Relaxed crystal structures

Na2VCl4 (Cmmm), relaxed in r2SCAN+U:
{"group": "Cmmm", "cell": {"a": 8.014, "b": 11.084, "c": 3.78}, "sites": [["Na", "4e", 0.25, 0.25, 0], ["V", "2c", 0.5, 0, 0.5], ["Cl", "4g", 0.2886, 0, 0], ["Cl", "4j", 0, 0.2731, 0.5]]}

VBrCl2 (P-1), relaxed in r2SCAN+U:
{"group": "P-1", "cell": {"a": 6.129, "b": 6.284, "c": 6.413, "alpha": 81.58, "beta": 73.88, "gamma": 61.9}, "sites": [["V", "2i", 0.1738, 0.1663, 0.4997], ["Br", "2i", 0.2178, 0.499, 0.2591], ["Cl", "2i", 0.0717, 0.8646, 0.7187], ["Cl", "2i", 0.4334, 0.1329, 0.722]]}

VCl3 (P-1), relaxed in r2SCAN+U:
{"group": "P-1", "cell": {"a": 6.109, "b": 6.106, "c": 6.357, "alpha": 80.83, "beta": 72.52, "gamma": 61.09}, "sites": [["V", "2i", 0.1712, 0.1713, 0.5], ["Cl", "2i", 0.2106, 0.498, 0.2731], ["Cl", "2i", 0.0693, 0.8592, 0.7221], ["Cl", "2i", 0.4254, 0.139, 0.7254]]}

TiVCl6 (R-3), relaxed in r2SCAN+U:
{"group": "R-3", "cell": {"a": 6.098, "c": 16.575}, "sites": [["V", "3a", 0, 0, 0], ["Ti", "3b", 0, 0, 0.5], ["Cl", "18f", 0.3252, -0.0193, 0.0853]]}

NbVCl6 (R-3), relaxed in r2SCAN+U:
{"group": "R-3", "cell": {"a": 6.166, "c": 16.867}, "sites": [["V", "3a", 0, 0, 0], ["Nb", "3b", 0, 0, 0.5], ["Cl", "18f", 0.3249, -0.0156, 0.0839]]}

PtVCl6 (R-3), relaxed in r2SCAN+U:
{"group": "R-3", "cell": {"a": 5.987, "c": 16.48}, "sites": [["V", "3a", 0, 0, 0], ["Pt", "3b", 0, 0, 0.5], ["Cl", "18f", 0.335, -0.0092, 0.0845]]}

NaV2Cl6 (R3), relaxed in r2SCAN+U:
{"group": "R3", "cell": {"a": 6.474, "c": 16.733}, "sites": [["V", "3a", 0, 0, 0], ["V", "3a", 0, 0, 0.4984], ["Na", "3a", 0, 0, 0.2004], ["Cl", "9b", 0.2945, -0.0449, 0.0855], ["Cl", "9b", -0.2873, 0.0578, -0.0821]]}

VMoCl6 (R-3), relaxed in r2SCAN+U:
{"group": "R-3", "cell": {"a": 6.105, "c": 16.58}, "sites": [["V", "3a", 0, 0, 0], ["Mo", "3b", 0, 0, 0.5], ["Cl", "18f", 0.3221, -0.0036, 0.0822]]}

VWCl6 (R-3), relaxed in r2SCAN+U:
{"group": "R-3", "cell": {"a": 6.13, "c": 16.707}, "sites": [["V", "3a", 0, 0, 0], ["W", "3b", 0, 0, 0.5], ["Cl", "18f", 0.3302, -0.0137, 0.0838]]}

TiVCl6 (R3), relaxed in r2SCAN+U:
{"group": "R3", "cell": {"a": 6.168, "c": 16.972}, "sites": [["V", "3a", 0, 0, 0], ["Ti", "3a", 0, 0, 0.1759], ["Cl", "9b", -0.3013, 0.0069, 0.0918], ["Cl", "9b", 0.3316, -0.0142, -0.0786]]}

IrVCl6 (R-3), relaxed in r2SCAN+U:
{"group": "R-3", "cell": {"a": 5.95, "c": 16.158}, "sites": [["V", "3a", 0, 0, 0], ["Ir", "3b", 0, 0, 0.5], ["Cl", "18f", 0.3291, -0.0085, 0.0841]]}

CrVCl4 (P2/m), relaxed in r2SCAN+U:
{"group": "P2/m", "cell": {"a": 6.242, "b": 3.595, "c": 5.871, "beta": 93.78}, "sites": [["V", "1a", 0, 0, 0], ["Cr", "1h", 0.5, 0.5, 0.5], ["Cl", "2m", 0.3419, 0, 0.2678], ["Cl", "2n", 0.8443, 0.5, 0.2256]]}
